Relaxed point defects in Er2GeI2 (R-3m)

Each is one defect in a periodic cell, named by the atoms that it adds and removes. Nearby atoms may have rearranged, and its site needn't be the most stable one. Unless it was free, the lattice is the bulk crystal's, which may come from another functional.

One Ge vacancy (Er20Ge9I20, charge +4), relaxed in r2SCAN+rVV10:
49
Lattice="10.4093 -3.6059 0 -4.1637 2.4039 -10.4598 0 14.4235 0" pbc="T T T"
Ge 0.01 9.609 -10.456
Ge -2.102 13.24 -10.455
Ge 2.121 13.217 -10.456
Er 2.124 1.206 -8.913
Er -0.004 4.802 -8.894
Er 4.142 4.861 -8.897
Er 2.054 8.373 -8.893
Er 6.227 8.387 -8.897
Er -2.072 8.463 -8.905
Er -0.024 11.981 -8.907
Er 6.255 1.513 -8.768
Er 3.918 11.864 -8.782
Er -1.836 15.479 -8.78
I 4.233 -0.033 -7.023
I -2.156 3.578 -7.012
I 6.245 10.902 -7.018
I 2.067 3.593 -6.934
I 6.236 3.73 -6.864
I -0.027 7.202 -6.946
I 4.145 7.242 -6.92
I 2.002 10.781 -6.855
I -2.092 10.857 -6.92
I 0.089 14.389 -6.87
I 6.153 -1.175 -3.592
I 4.241 2.43 -3.612
I 0.007 9.486 -3.597
I 8.333 2.359 -3.544
I 2.099 5.972 -3.546
I 6.273 6.015 -3.519
I 4.179 9.618 -3.53
I 8.404 9.634 -3.454
I 0.001 2.312 -3.446
I 2.012 13.249 -3.44
Er 8.082 -2.265 -1.685
Er 2.327 1.352 -1.681
Er -0.01 11.704 -1.694
Er 6.268 1.235 -1.557
Er 0.017 4.829 -1.568
Er 4.191 4.841 -1.573
Er 8.315 4.752 -1.557
Er 2.103 8.354 -1.568
Er 6.249 8.412 -1.569
Er 4.119 12.008 -1.551
Ge 4.123 -0.003 -0.008
Ge 8.346 -0.026 -0.009
Ge 2.058 3.575 -0.002
Ge 6.233 3.605 -0.009
Ge -0.001 7.208 -0.002
Ge 8.35 7.237 -0.001

One Ge vacancy (Er20Ge9I20, charge +3, atomic moments summing to 0.5 μB), relaxed in r2SCAN+rVV10:
49
Lattice="10.4093 -3.6059 0 -4.1637 2.4039 -10.4598 0 14.4235 0" pbc="T T T"
Er 2.107 1.199 -8.915
Er 0 4.808 -8.905
Er 4.151 4.843 -8.908
Er -2.076 8.446 -8.916
Er 2.062 8.39 -8.908
Er 6.232 8.392 -8.913
Er 4.008 11.92 -8.861
Er -0.013 11.99 -8.922
Er -1.934 15.534 -8.859
Er 6.251 1.401 -8.838
I 4.21 -0.035 -7.004
I -2.141 3.586 -7.003
I 6.241 10.881 -7.009
I 2.067 3.597 -6.942
I 6.237 3.662 -6.909
I -0.019 7.214 -6.944
I 4.155 7.234 -6.936
I -2.088 10.847 -6.936
I 2.05 10.825 -6.904
I 0.026 14.42 -6.923
I 4.193 2.389 -3.56
I 0.008 9.551 -3.554
I 6.216 -1.206 -3.544
I 0.002 2.334 -3.457
I 8.332 2.369 -3.529
I 2.09 5.983 -3.528
I 6.264 5.999 -3.517
I 4.175 9.615 -3.523
I 8.384 9.629 -3.46
I 2.039 13.248 -3.459
Er 8.176 -2.317 -1.606
Er 2.236 1.296 -1.603
Er 0.012 4.823 -1.552
Er 4.182 4.823 -1.556
Er 2.094 8.372 -1.555
Er 6.244 8.407 -1.559
Er -0.006 11.813 -1.626
Er 6.258 1.224 -1.543
Er 8.321 4.769 -1.546
Er 4.138 12.014 -1.548
Ge 4.137 -0.004 -0.002
Ge 8.336 -0.021 -0.002
Ge 2.062 3.582 0.001
Ge 6.239 3.606 -0.005
Ge 0 7.208 -0.002
Ge 4.169 7.203 0.001
Ge 8.345 7.23 -0.005
Ge 2.072 10.832 -0.001
Ge 6.272 10.816 -0.002

One Er vacancy (Er19Ge10I20, charge -3), relaxed in r2SCAN+rVV10:
49
Lattice="10.4093 -3.6059 0 -4.1637 2.4039 -10.4598 0 14.4235 0" pbc="T T T"
Ge -2.075 5.999 -10.45
Er -2.082 8.404 -8.971
Er 2.084 8.423 -8.97
Er 6.24 8.412 -8.964
Er 6.182 1.193 -8.942
Er 0.029 4.741 -8.937
Er 4.117 4.732 -8.938
Er 0.044 12.101 -8.939
Er 4.139 12.103 -8.939
Er -2.012 15.63 -8.933
I -2.08 3.627 -6.959
I 6.251 3.619 -6.956
I 4.162 7.246 -6.98
I -0.016 7.254 -6.978
I -2.105 10.799 -6.98
I 2.065 10.823 -6.965
I 6.22 10.815 -6.988
I 4.227 -0.017 -6.93
I 2.078 3.713 -6.926
I -0.07 14.398 -6.934
I 6.255 -1.226 -3.501
I 0.003 2.368 -3.529
I 4.189 2.404 -3.519
I 8.33 2.39 -3.522
I 2.091 6.015 -3.496
I 6.247 5.986 -3.519
I 0.002 9.594 -3.516
I 4.151 9.603 -3.52
I 8.342 9.591 -3.515
I 2.093 13.184 -3.517
Er 8.312 -2.389 -1.472
Er 6.245 1.148 -1.472
Er 2.105 1.193 -1.53
Er -0.01 4.773 -1.522
Er 4.155 4.803 -1.5
Er 8.321 4.806 -1.507
Er 2.076 8.413 -1.501
Er 6.252 8.442 -1.531
Er 0.011 12.034 -1.509
Er 4.204 12.043 -1.462
Ge 4.143 0.012 -0.018
Ge 8.348 0.007 -0.018
Ge 6.251 3.605 -0.01
Ge 10.402 3.605 -0.001
Ge 4.159 7.215 -0.002
Ge 8.335 7.215 -0.01
Ge 2.077 10.824 -0.014
Ge 6.243 10.778 -0.028
Ge 0.006 14.418 -0.005

One Er vacancy (Er19Ge10I20, charge -1, atomic moments summing to 1.4 μB), relaxed in r2SCAN+rVV10:
49
Lattice="10.4093 -3.6059 0 -4.1637 2.4039 -10.4598 0 14.4235 0" pbc="T T T"
Ge -0.007 9.638 -10.458
Ge -2.087 5.976 -10.448
Er -2.1 8.406 -8.955
Er 2.077 8.433 -8.951
Er 6.235 8.413 -8.958
Er 6.212 1.159 -8.9
Er 0.044 4.77 -8.902
Er 4.102 4.77 -8.904
Er -0.002 12.088 -8.907
Er 4.181 12.089 -8.899
Er -2.021 15.592 -8.905
I 4.192 -0.002 -6.963
I 6.24 3.615 -6.957
I 2.078 3.655 -6.962
I 4.16 7.246 -6.97
I -0.019 7.255 -6.975
I -2.111 10.806 -6.977
I 2.069 10.835 -6.965
I 6.236 10.806 -6.966
I -0.023 14.417 -6.968
I -2.063 3.612 -6.948
I 6.27 -1.226 -3.517
I 0.041 2.371 -3.528
I 4.18 2.412 -3.522
I 8.338 2.397 -3.515
I 2.069 5.992 -3.495
I 6.24 6.01 -3.504
I -0.012 9.598 -3.511
I 4.152 9.594 -3.521
I 8.33 9.59 -3.516
I 2.09 13.204 -3.529
Er 8.362 -2.41 -1.542
Er 2.119 1.184 -1.529
Er 6.248 1.201 -1.54
Er -0.012 4.769 -1.52
Er 4.151 4.814 -1.506
Er 8.31 4.821 -1.514
Er 2.064 8.405 -1.515
Er 6.238 8.446 -1.52
Er 0.008 12.029 -1.523
Er 4.168 12.023 -1.546
Ge 0.041 -0.014 -0.008
Ge 4.209 -0.025 -0.004
Ge 8.296 -0.029 -0.003
Ge 6.238 3.615 -0.007
Ge 10.378 3.585 -0.004
Ge 8.319 7.244 0
Ge 2.079 10.812 -0.019
Ge 6.262 10.862 -0.011

One Er vacancy (Er19Ge10I20, charge -2, atomic moments summing to 0.7 μB), relaxed in r2SCAN+rVV10:
49
Lattice="10.4093 -3.6059 0 -4.1637 2.4039 -10.4598 0 14.4235 0" pbc="T T T"
Ge -2.064 5.976 -10.449
Er -2.083 8.404 -8.967
Er 2.078 8.426 -8.96
Er 6.23 8.409 -8.961
Er 6.188 1.194 -8.932
Er 4.124 4.736 -8.936
Er 0.048 4.764 -8.906
Er 0.01 12.09 -8.924
Er 4.152 12.103 -8.917
Er -2.034 15.599 -8.913
I 4.196 -0.006 -6.956
I -2.08 3.624 -6.961
I 6.252 3.62 -6.958
I 4.152 7.239 -6.981
I -0.017 7.258 -6.968
I -2.111 10.799 -6.981
I 2.062 10.83 -6.964
I 6.215 10.809 -6.975
I 2.08 3.687 -6.943
I -0.063 14.398 -6.938
I 6.262 -1.223 -3.512
I 0.032 2.358 -3.524
I 4.197 2.392 -3.504
I 8.345 2.396 -3.53
I 2.092 6.006 -3.501
I 6.246 6.008 -3.507
I -0.005 9.6 -3.515
I 4.151 9.593 -3.534
I 8.323 9.602 -3.499
I 2.09 13.195 -3.526
Er 8.333 -2.364 -1.491
Er 2.115 1.176 -1.524
Er 6.288 1.166 -1.498
Er 0 4.774 -1.524
Er 4.162 4.804 -1.503
Er 8.319 4.808 -1.511
Er 2.069 8.409 -1.512
Er 6.234 8.455 -1.521
Er 0.003 12.035 -1.515
Er 4.165 12.011 -1.527
Ge 0.019 -0.006 -0.004
Ge 4.187 -0.033 -0.003
Ge 8.348 0.007 -0.018
Ge 6.252 3.606 -0.01
Ge 10.405 3.604 -0.005
Ge 4.158 7.223 0.001
Ge 8.318 7.234 -0.007
Ge 2.069 10.818 -0.016
Ge 6.223 10.836 -0.015

One interstitial I atom (Er20Ge10I21, charge +1), loosely relaxed in r2SCAN+rVV10:
51
Lattice="10.4093 -3.6059 0 -4.1637 2.4039 -10.4598 0 14.4235 0" pbc="T T T"
Ge -2.066 6.029 -10.456
Ge 6.228 6.011 -10.38
Ge -0.007 9.62 -10.438
Ge 4.135 9.611 -10.412
Ge -4.003 16.751 -10.361
Ge -2.24 13.116 -10.292
Er 2.074 1.255 -9.043
Er 0.074 4.812 -9.02
Er 4.238 12.004 -8.957
Er 6.307 1.228 -8.916
Er 4.141 4.774 -8.94
Er -2.091 8.398 -8.89
Er 2.045 8.369 -8.934
Er -0.07 11.973 -8.913
Er 6.126 8.352 -8.784
Er -2.013 15.576 -8.825
I 4.023 0.016 -7.165
I -1.878 3.635 -7.101
I 2.079 3.581 -6.994
I -0.002 7.21 -6.953
I 2.087 10.875 -7.019
I 0.068 14.399 -6.965
I 6.23 3.585 -6.917
I 4.08 7.171 -6.885
I -2.089 10.82 -6.89
I 6.217 10.885 -6.854
I 6.264 0.042 -4.535
I 0.009 2.415 -3.558
I 4.022 2.599 -3.505
I 8.529 2.596 -3.471
I 2.074 6.026 -3.496
I 6.267 5.991 -3.523
I 4.045 9.514 -3.482
I 8.439 9.535 -3.501
I 0.034 9.639 -3.481
I 2.093 13.217 -3.532
I 6.23 12.296 -2.549
Er 6.272 1.139 -1.691
Er 6.227 8.34 -1.573
Er 2.154 1.235 -1.546
Er 0.038 4.848 -1.513
Er 4.168 4.839 -1.522
Er 8.348 4.825 -1.502
Er 2.022 8.362 -1.479
Er -0.051 11.963 -1.475
Er 8.784 -2.452 -1.429
Er 3.702 11.903 -1.395
Ge 4.139 -0.021 -0.055
Ge 6.274 3.59 -0.064
Ge 6.234 10.813 -0.128
Ge 8.373 -0.004 -0.049

One interstitial I atom (Er20Ge10I21, charge -1), loosely relaxed in r2SCAN+rVV10:
51
Lattice="10.4093 -3.6059 0 -4.1637 2.4039 -10.4598 0 14.4235 0" pbc="T T T"
Ge 6.163 5.971 -10.409
Ge 4.12 9.568 -10.435
Ge -2.15 13.174 -10.388
Er 4.083 12.056 -9.05
Er 1.994 1.159 -9.046
Er 6.171 1.185 -9.008
Er 4.042 4.698 -9.025
Er -0.07 4.765 -9.034
Er -2.12 8.311 -9.031
Er 1.96 8.354 -9.032
Er 0.029 11.975 -9.025
Er -2.105 15.673 -9.028
Er 6.181 8.371 -8.714
I 3.599 6.861 -7.119
I -1.642 10.507 -7.136
I 6.187 11.422 -7.135
I 4.029 0.085 -7.037
I 1.93 3.483 -7.042
I 6.149 3.608 -7.014
I -2.118 3.692 -7.019
I -0.128 7.105 -7.028
I 2.154 10.775 -7.02
I -0.088 14.379 -7.023
I 6.17 8.416 -5.748
I 6.171 -1.264 -3.566
I 4.097 2.345 -3.624
I -0.063 2.401 -3.598
I 8.291 2.371 -3.565
I 2.011 13.155 -3.568
I 2.005 5.988 -3.546
I -0.075 9.556 -3.505
I 6.229 5.793 -3.434
I 3.922 9.63 -3.391
I 8.451 9.607 -3.418
Er 8.289 -2.415 -1.606
Er 2.013 1.171 -1.635
Er 6.183 1.17 -1.63
Er 4.081 4.74 -1.594
Er -0.065 4.808 -1.566
Er 6.215 8.342 -1.593
Er 8.296 4.757 -1.492
Er 1.963 8.382 -1.481
Er -0.027 11.958 -1.478
Er 4.049 11.989 -1.545
Ge 8.254 -0.052 -0.097
Ge 4.109 -0.003 -0.111
Ge 2.001 3.542 -0.097
Ge 6.152 3.53 -0.104
Ge 4.108 7.152 -0.119
Ge 6.188 10.797 -0.124
Ge -0.037 14.439 -0.096

One interstitial Ge atom (Er20Ge11I20, charge +2), loosely relaxed in r2SCAN+rVV10:
51
Lattice="10.4093 -3.6059 0 -4.1637 2.4039 -10.4598 0 14.4235 0" pbc="T T T"
Ge 0.031 2.427 -10.416
Ge 4.171 2.389 -10.422
Ge -2.069 6.02 -10.425
Ge -0.038 9.624 -10.422
Ge -2.083 13.236 -10.413
Ge 2.1 13.187 -10.427
Ge -4.155 16.802 -10.438
Ge 4.161 7.192 -10.059
Er 2.092 1.176 -8.879
Er 6.244 1.169 -8.892
Er 0 4.8 -8.873
Er -2.111 8.42 -8.879
Er -0.003 12.039 -8.879
Er 4.184 12.018 -8.889
Er -2.063 15.627 -8.886
Er 4.143 4.717 -8.796
Er 2.008 8.449 -8.783
Er 6.303 8.46 -8.778
I 4.176 -0.006 -6.913
I -2.077 3.603 -6.933
I 2.062 3.591 -6.89
I 6.237 3.585 -6.907
I -0.058 7.221 -6.908
I -2.082 10.823 -6.887
I 2.093 10.873 -6.928
I 6.253 10.858 -6.893
I 0.001 14.44 -6.908
I 4.078 7.266 -6.684
I 0.174 9.702 -3.652
I 8.335 2.208 -3.629
I 6.095 6.081 -3.627
I 6.259 -1.252 -3.491
I 0.022 2.343 -3.494
I 4.181 2.389 -3.487
I 2.024 6.026 -3.48
I 8.336 9.587 -3.488
I 4.178 9.667 -3.491
I 2.133 13.233 -3.5
Er 8.341 4.823 -2.291
Er 8.341 -2.433 -1.506
Er 6.259 1.121 -1.537
Er 2.12 1.207 -1.506
Er -0.019 4.716 -1.531
Er 4.084 4.86 -1.542
Er 6.183 8.448 -1.535
Er 2.135 8.47 -1.523
Er 4.177 12.034 -1.484
Er 0.084 12.061 -1.545
Ge 6.223 3.604 -0.085
Ge 0 7.211 -0.098
Ge 8.325 7.185 -0.11

One interstitial Ge atom (Er20Ge11I20, charge +4), loosely relaxed in r2SCAN+rVV10:
51
Lattice="10.4093 -3.6059 0 -4.1637 2.4039 -10.4598 0 14.4235 0" pbc="T T T"
Ge 4.173 2.333 -10.43
Ge 0.037 2.421 -10.411
Ge -2.071 6.015 -10.414
Ge -0.081 9.653 -10.437
Ge 2.109 13.197 -10.43
Ge -2.044 13.258 -10.44
Ge -4.152 16.796 -10.429
Ge 4.148 7.194 -10.033
Er 6.261 1.148 -8.865
Er -0.029 4.776 -8.851
Er -2.099 8.399 -8.866
Er 0.015 12.066 -8.865
Er 4.191 12.079 -8.855
Er -2.052 15.647 -8.866
Er 2.07 1.161 -8.849
Er 4.148 4.556 -8.803
Er 1.884 8.55 -8.811
Er 6.423 8.551 -8.798
I 4.177 0.01 -6.888
I -2.07 3.598 -6.902
I 2.057 3.615 -6.87
I 6.256 3.591 -6.892
I -0.028 7.211 -6.904
I 4.131 7.249 -6.889
I -2.077 10.817 -6.906
I 2.104 10.865 -6.91
I 6.247 10.865 -6.882
I -0.009 14.432 -6.883
I 0.137 9.708 -3.656
I 8.343 2.205 -3.626
I 6.041 6.096 -3.639
I 6.285 -1.257 -3.507
I 0.04 2.338 -3.503
I 1.993 6.037 -3.452
I 8.334 9.53 -3.469
I 4.169 9.658 -3.519
I 2.139 13.237 -3.507
I 4.215 2.422 -3.431
Er 8.291 4.812 -2.352
Er 2.112 8.511 -1.552
Er 8.358 -2.476 -1.543
Er 6.271 1.081 -1.533
Er 2.121 1.197 -1.515
Er -0.027 4.671 -1.527
Er 4.05 4.876 -1.532
Er 6.151 8.462 -1.537
Er 0.112 12.074 -1.544
Er 4.209 12.051 -1.528
Ge 6.259 3.622 -0.06
Ge 10.362 3.623 -0.059
Ge 8.315 7.16 -0.068

One interstitial Ge atom (Er20Ge11I20, charge +3, atomic moments summing to 0.7 μB), loosely relaxed in r2SCAN+rVV10:
51
Lattice="10.4093 -3.6059 0 -4.1637 2.4039 -10.4598 0 14.4235 0" pbc="T T T"
Ge 0.035 2.425 -10.413
Ge 4.174 2.366 -10.423
Ge -2.069 6.018 -10.419
Ge -0.059 9.635 -10.428
Ge -2.068 13.244 -10.426
Ge 2.106 13.192 -10.428
Ge -4.153 16.798 -10.433
Ge 4.156 7.192 -10.068
Er 2.082 1.168 -8.867
Er 6.254 1.159 -8.88
Er -0.013 4.79 -8.861
Er -2.107 8.408 -8.871
Er 4.188 12.045 -8.873
Er 0.006 12.053 -8.875
Er -2.058 15.636 -8.879
Er 4.145 4.64 -8.799
Er 1.946 8.499 -8.801
Er 6.361 8.502 -8.789
I 4.179 -0.001 -6.907
I -2.068 3.601 -6.919
I 2.06 3.601 -6.879
I 6.243 3.585 -6.898
I -0.046 7.221 -6.902
I -2.075 10.82 -6.896
I 2.096 10.868 -6.921
I 6.25 10.86 -6.888
I -0.004 14.438 -6.896
I 4.109 7.259 -6.785
I 0.157 9.704 -3.658
I 8.345 2.206 -3.632
I 6.062 6.09 -3.634
I 6.269 -1.257 -3.494
I 0.031 2.342 -3.494
I 4.195 2.405 -3.462
I 2.01 6.027 -3.469
I 8.333 9.569 -3.478
I 4.172 9.661 -3.502
I 2.138 13.234 -3.497
Er 8.311 4.82 -2.323
Er 8.35 -2.452 -1.518
Er 6.267 1.104 -1.535
Er 2.121 1.203 -1.507
Er -0.023 4.697 -1.526
Er 4.068 4.866 -1.535
Er 2.119 8.488 -1.537
Er 6.168 8.453 -1.534
Er 4.193 12.04 -1.5
Er 0.094 12.065 -1.544
Ge 6.239 3.613 -0.071
Ge -0.019 7.217 -0.072
Ge 8.319 7.175 -0.087

One interstitial Ge atom (Er20Ge11I20, charge +1, atomic moments summing to 0.7 μB), loosely relaxed in r2SCAN+rVV10:
51
Lattice="10.4093 -3.6059 0 -4.1637 2.4039 -10.4598 0 14.4235 0" pbc="T T T"
Ge 0.028 2.418 -10.419
Ge 4.172 2.386 -10.423
Ge -2.07 6.027 -10.422
Ge -0.026 9.63 -10.417
Ge -2.09 13.226 -10.415
Ge 2.096 13.2 -10.429
Ge -4.147 16.808 -10.436
Ge 4.161 7.202 -10.082
Er 2.093 1.173 -8.89
Er 6.249 1.166 -8.907
Er -0.008 4.799 -8.889
Er -2.107 8.42 -8.897
Er -0.007 12.045 -8.894
Er 4.18 12.021 -8.913
Er -2.063 15.63 -8.902
Er 4.139 4.718 -8.813
Er 2.018 8.448 -8.793
Er 6.29 8.461 -8.791
I 4.177 -0.007 -6.921
I -2.07 3.603 -6.935
I 2.06 3.593 -6.897
I 6.237 3.587 -6.918
I -0.063 7.223 -6.916
I -2.086 10.826 -6.897
I 2.091 10.876 -6.937
I 6.246 10.859 -6.903
I -0.003 14.441 -6.913
I 4.079 7.25 -6.684
I 8.339 2.206 -3.639
I 6.101 6.075 -3.622
I 0.179 9.701 -3.645
I 6.258 -1.253 -3.478
I 0.024 2.345 -3.485
I 4.177 2.395 -3.476
I 2.031 6.008 -3.476
I 8.337 9.593 -3.495
I 4.178 9.662 -3.476
I 2.129 13.246 -3.483
Er 8.354 4.811 -2.26
Er 8.341 -2.436 -1.494
Er 6.264 1.129 -1.524
Er 2.121 1.207 -1.485
Er -0.018 4.727 -1.52
Er 4.094 4.857 -1.519
Er 6.201 8.442 -1.522
Er 2.132 8.458 -1.512
Er 4.168 12.031 -1.473
Er 0.062 12.056 -1.531
Ge 6.221 3.589 -0.074
Ge 0.003 7.198 -0.097
Ge 8.319 7.219 -0.098

One interstitial Er atom (Er21Ge10I20, charge +3), loosely relaxed in r2SCAN+rVV10:
51
Lattice="10.4093 -3.6059 0 -4.1637 2.4039 -10.4598 0 14.4235 0" pbc="T T T"
Ge -2.11 5.962 -10.456
Ge 2.086 6.028 -10.451
Ge -0.044 9.617 -10.451
Ge 6.246 5.96 -10.423
Er 6.273 8.403 -9.072
Er 2.014 8.446 -8.97
Er 0.06 12.078 -8.975
Er 4.12 12.069 -8.984
Er -2.004 15.676 -8.982
Er 2.091 1.243 -8.904
Er 6.228 1.161 -8.91
Er 4.142 4.729 -8.95
Er 0.003 4.823 -8.9
Er -2.109 8.294 -8.944
I -2.092 3.592 -6.951
I -2.048 10.811 -6.95
I 2.071 10.837 -6.972
I -0.011 14.432 -6.958
I 4.151 -0.011 -6.938
I 2.08 3.639 -6.925
I 6.226 3.611 -6.94
I 4.134 7.213 -6.944
I 0.002 7.251 -6.94
I 6.246 10.856 -6.947
Er 6.248 8.412 -5.232
I 6.266 -1.207 -3.523
I 0.003 2.367 -3.541
I 4.18 2.42 -3.517
I 8.349 2.413 -3.521
I 2.096 5.998 -3.506
I 6.249 5.969 -3.518
I 0.011 9.596 -3.495
I 4.134 9.624 -3.518
I 8.363 9.609 -3.523
I 2.082 13.184 -3.527
Er 2.084 1.186 -1.566
Er 6.265 1.242 -1.556
Er -0.004 4.764 -1.56
Er 8.352 -2.328 -1.518
Er 4.087 4.753 -1.482
Er 8.376 4.757 -1.481
Er 2.024 8.355 -1.492
Er 0.073 11.985 -1.497
Er 4.193 12.138 -1.521
Er 6.222 8.424 -1.396
Ge 4.195 0.046 -0.007
Ge 8.329 -0.001 -0.004
Ge 8.33 7.212 -0.004
Ge 2.131 10.814 -0.017
Ge 6.249 10.865 -0.044
Ge 0 14.404 -0.017

One interstitial Er atom (Er21Ge10I20, charge +2, atomic moments summing to 0.6 μB), loosely relaxed in r2SCAN+rVV10:
51
Lattice="10.4093 -3.6059 0 -4.1637 2.4039 -10.4598 0 14.4235 0" pbc="T T T"
Ge -2.109 5.965 -10.454
Ge 2.089 6.029 -10.452
Ge 6.243 5.969 -10.415
Er 4.147 4.734 -8.952
Er -2.11 8.307 -8.951
Er 6.267 8.419 -9.038
Er 2.017 8.46 -8.981
Er 0.066 12.066 -8.99
Er 4.116 12.052 -8.99
Er -2.013 15.673 -8.986
Er 2.088 1.226 -8.925
Er 6.231 1.158 -8.921
Er 0.004 4.818 -8.911
I -2.09 3.595 -6.952
I 0.004 7.247 -6.951
I 2.071 10.839 -6.966
I 6.242 10.871 -6.954
I -0.015 14.429 -6.968
I 4.148 -0.007 -6.949
I 2.081 3.634 -6.934
I 6.231 3.608 -6.941
I 4.118 7.205 -6.94
I -2.032 10.793 -6.938
Er 6.247 8.413 -5.232
I 6.263 -1.21 -3.523
I 0.005 2.372 -3.53
I 4.173 2.419 -3.512
I 8.354 2.408 -3.514
I 2.096 6.003 -3.5
I 6.256 5.956 -3.511
I 0.014 9.593 -3.503
I 4.116 9.64 -3.529
I 8.381 9.617 -3.526
I 2.076 13.191 -3.513
Er 2.082 1.191 -1.552
Er 8.349 -2.333 -1.514
Er 6.263 1.244 -1.546
Er -0.001 4.782 -1.539
Er 4.097 4.76 -1.48
Er 8.381 4.774 -1.477
Er 2.018 8.366 -1.477
Er 0.069 11.971 -1.485
Er 4.193 12.125 -1.516
Er 6.228 8.408 -1.428
Ge 6.252 10.858 -0.051
Ge 4.195 0.043 -0.01
Ge 8.329 -0.001 -0.004
Ge 4.117 7.207 -0.003
Ge 8.33 7.211 -0.004
Ge 2.132 10.821 -0.003
Ge -0.003 14.402 -0.016

I in place of one Ge atom (Er20Ge9I21, charge +3), relaxed in r2SCAN+rVV10:
50
Lattice="10.4093 -3.6059 0 -4.1637 2.4039 -10.4598 0 14.4235 0" pbc="T T T"
Er 2.118 1.21 -8.917
Er 0.004 4.807 -8.908
Er 4.146 4.853 -8.91
Er 2.055 8.376 -8.907
Er 6.226 8.39 -8.908
Er -2.071 8.459 -8.916
Er -0.019 11.986 -8.916
Er 6.264 1.488 -8.811
Er 3.936 11.871 -8.817
Er -1.851 15.49 -8.81
I 4.217 -0.016 -7.013
I -2.126 3.596 -6.996
I 6.245 10.872 -6.997
I 2.072 3.603 -6.939
I 6.242 3.714 -6.877
I -0.026 7.206 -6.946
I 4.15 7.235 -6.926
I 2.007 10.785 -6.865
I -2.095 10.855 -6.927
I 0.085 14.394 -6.873
I 6.163 -1.173 -3.598
I 4.238 2.434 -3.609
I 0.003 9.504 -3.589
I 0.001 2.345 -3.475
I 8.339 2.366 -3.546
I 2.098 5.981 -3.544
I 6.268 6.014 -3.522
I 4.177 9.613 -3.532
I 8.374 9.625 -3.472
I 2.035 13.231 -3.462
Er 8.098 -2.27 -1.66
Er 2.313 1.346 -1.655
Er -0.016 11.732 -1.659
Er 6.265 1.234 -1.556
Er 0.019 4.829 -1.565
Er 4.191 4.841 -1.564
Er 8.314 4.759 -1.555
Er 2.101 8.365 -1.561
Er 6.242 8.412 -1.562
Er 4.131 12.008 -1.554
I 0.001 0 -0.007
Ge 4.152 -0.003 -0.009
Ge 8.339 -0.007 -0.012
Ge 2.079 3.6 -0.007
Ge 6.237 3.606 -0.01
Ge -0.001 7.211 -0.006
Ge 4.173 7.208 0
Ge 8.331 7.215 -0.005
Ge 2.072 10.823 0
Ge 6.26 10.818 -0.001

I in place of one Er atom (Er19Ge10I21, charge +2), relaxed in r2SCAN+rVV10:
50
Lattice="10.4093 -3.6059 0 -4.1637 2.4039 -10.4598 0 14.4235 0" pbc="T T T"
Ge 4.135 9.661 -10.457
Ge -4.09 2.397 -10.43
Ge -0.152 2.485 -10.433
Ge 4.351 2.492 -10.43
Ge 2.065 6.027 -10.418
Ge 2.093 13.058 -10.438
Ge -2.092 13.21 -10.419
I 2.098 1.215 -9.67
Er -2.118 8.408 -8.92
Er 6.208 8.402 -8.912
Er 2.061 8.477 -8.9
Er 6.318 1.125 -8.79
Er 0.029 4.889 -8.796
Er 4.124 4.883 -8.795
Er -0.085 12.002 -8.801
Er 4.245 12.018 -8.798
Er -2.09 15.539 -8.773
I 4.252 -0.034 -6.898
I -2.03 3.594 -6.861
I 6.249 3.618 -6.925
I 2.075 3.705 -6.913
I -0.038 7.303 -6.915
I 4.148 7.296 -6.909
I -2.158 10.78 -6.921
I 2.068 10.839 -6.913
I 6.231 10.766 -6.859
I -0.037 14.379 -6.908
I -0.002 2.379 -3.571
I 4.197 2.406 -3.521
I 8.31 2.412 -3.526
I 2.104 6.023 -3.547
I 6.239 5.984 -3.545
I -0.016 9.613 -3.503
I 4.141 9.614 -3.513
I 8.355 9.604 -3.505
I 2.095 13.188 -3.518
I 6.262 -1.213 -3.383
Er 2.028 1.23 -1.653
Er 0.072 4.856 -1.67
Er 6.236 8.334 -1.645
Er 8.4 -2.446 -1.51
Er 6.258 1.276 -1.506
Er 4.169 4.814 -1.535
Er 8.317 4.822 -1.525
Er 2.063 8.427 -1.532
Er 0.007 12.017 -1.523
Er 4.105 11.983 -1.52
Ge 2.058 3.575 -0.013
Ge 10.367 3.561 -0.012
Ge 4.166 7.254 -0.008

Ge in place of one Er atom (Er19Ge11I20, charge +1), relaxed in r2SCAN+rVV10:
50
Lattice="10.4093 -3.6059 0 -4.1637 2.4039 -10.4598 0 14.4235 0" pbc="T T T"
Ge -2.095 13.211 -10.452
Ge -4.111 2.388 -10.439
Ge 0.03 2.394 -10.44
Ge 4.166 2.394 -10.442
Ge -2.088 5.985 -10.416
Ge 2.076 6.034 -10.442
Ge 6.209 5.985 -10.435
Ge -0.009 9.651 -10.427
Ge 4.148 9.654 -10.436
Ge 2.099 1.2 -10.066
Er -2.112 8.41 -8.897
Er 6.217 8.408 -8.913
Er 2.068 8.463 -8.896
Er 6.268 1.13 -8.833
Er 4.105 4.843 -8.838
Er 0.061 4.854 -8.835
Er -0.063 12.055 -8.843
Er 4.217 12.063 -8.845
Er -2.06 15.548 -8.839
I 4.205 -0.007 -6.938
I -2.027 3.594 -6.924
I 6.223 3.605 -6.929
I 2.08 3.681 -6.926
I -0.021 7.279 -6.915
I 4.146 7.271 -6.917
I -2.133 10.809 -6.925
I 6.23 10.795 -6.911
I 2.068 10.862 -6.932
I -0.039 14.41 -6.929
I 6.27 -1.217 -3.511
I 0.057 2.392 -3.513
I 4.166 2.414 -3.503
I 8.358 2.401 -3.509
I 2.062 5.993 -3.488
I 6.237 6.008 -3.492
I -0.002 9.604 -3.505
I 4.155 9.586 -3.507
I 8.32 9.589 -3.509
I 2.081 13.224 -3.518
Er 8.428 -2.451 -1.586
Er 6.262 1.302 -1.576
Er 4.091 11.98 -1.591
Er 2.102 1.207 -1.513
Er 0.023 4.803 -1.511
Er 4.15 4.831 -1.499
Er 8.328 4.836 -1.509
Er 2.056 8.399 -1.511
Er 6.232 8.401 -1.519
Er -0.003 12.015 -1.525
Ge 6.252 10.838 -0.006
